Relaxed crystal structures

Ti2Ga (P63/mmc), relaxed in PBE:
{"group": "P6_3/mmc", "cell": {"a": 4.53, "c": 5.47}, "sites": [["Ti", "2a", 0, 0, 0], ["Ti", "2c", "1/3", "2/3", 0.25], ["Ga", "2d", "1/3", "2/3", 0.75]]}

TiPtGa (P63/mmc), relaxed in PBE:
{"group": "P6_3/mmc", "cell": {"a": 4.417, "c": 5.512}, "sites": [["Ti", "2a", 0, 0, 0], ["Pt", "2c", "1/3", "2/3", 0.25], ["Ga", "2d", "1/3", "2/3", 0.75]]}

LaPtSi (P63/mmc), relaxed in PBE:
{"group": "P6_3/mmc", "cell": {"a": 4.224, "c": 8.743}, "sites": [["La", "2a", 0, 0, 0], ["Pt", "2c", "1/3", "2/3", 0.25], ["Si", "2d", "1/3", "2/3", 0.75]]}

TiIrGa (P63/mmc), relaxed in PBE:
{"group": "P6_3/mmc", "cell": {"a": 4.408, "c": 5.347}, "sites": [["Ti", "2a", 0, 0, 0], ["Ir", "2c", "1/3", "2/3", 0.25], ["Ga", "2d", "1/3", "2/3", 0.75]]}

TiIrGe (P63/mmc), relaxed in PBE:
{"group": "P6_3/mmc", "cell": {"a": 4.37, "c": 5.477}, "sites": [["Ti", "2a", 0, 0, 0], ["Ir", "2c", "1/3", "2/3", 0.25], ["Ge", "2d", "1/3", "2/3", 0.75]]}

TiOsSi (P63/mmc), relaxed in PBE:
{"group": "P6_3/mmc", "cell": {"a": 4.3, "c": 5.341}, "sites": [["Ti", "2a", 0, 0, 0], ["Os", "2c", "1/3", "2/3", 0.25], ["Si", "2d", "1/3", "2/3", 0.75]]}

VOsSi (P63/mmc), relaxed in PBE:
{"group": "P6_3/mmc", "cell": {"a": 4.27, "c": 5.085}, "sites": [["V", "2a", 0, 0, 0], ["Os", "2c", "1/3", "2/3", 0.25], ["Si", "2d", "1/3", "2/3", 0.75]]}

LaIrGe (P63/mmc), relaxed in PBE:
{"group": "P6_3/mmc", "cell": {"a": 4.299, "c": 8.499}, "sites": [["La", "2a", 0, 0, 0], ["Ir", "2c", "1/3", "2/3", 0.25], ["Ge", "2d", "1/3", "2/3", 0.75]]}

LaIrSi (P63/mmc), relaxed in PBE:
{"group": "P6_3/mmc", "cell": {"a": 4.155, "c": 8.808}, "sites": [["La", "2a", 0, 0, 0], ["Ir", "2c", "1/3", "2/3", 0.25], ["Si", "2d", "1/3", "2/3", 0.75]]}

VIrAl (P63/mmc), relaxed in PBE:
{"group": "P6_3/mmc", "cell": {"a": 4.382, "c": 5.076}, "sites": [["V", "2a", 0, 0, 0], ["Ir", "2c", "1/3", "2/3", 0.25], ["Al", "2d", "1/3", "2/3", 0.75]]}

YIrGe (P63/mmc), relaxed in PBE:
{"group": "P6_3/mmc", "cell": {"a": 4.367, "c": 7.112}, "sites": [["Y", "2a", 0, 0, 0], ["Ir", "2c", "1/3", "2/3", 0.25], ["Ge", "2d", "1/3", "2/3", 0.75]]}

YIrGe (P-6m2), relaxed in PBE:
{"group": "P-6m2", "cell": {"a": 4.326, "c": 3.685}, "sites": [["Y", "1a", 0, 0, 0], ["Ir", "1d", "1/3", "2/3", 0.5], ["Ge", "1f", "2/3", "1/3", 0.5]]}

YIrSi (P63/mmc), relaxed in PBE:
{"group": "P6_3/mmc", "cell": {"a": 4.085, "c": 8.229}, "sites": [["Y", "2a", 0, 0, 0], ["Ir", "2c", "1/3", "2/3", 0.25], ["Si", "2d", "1/3", "2/3", 0.75]]}
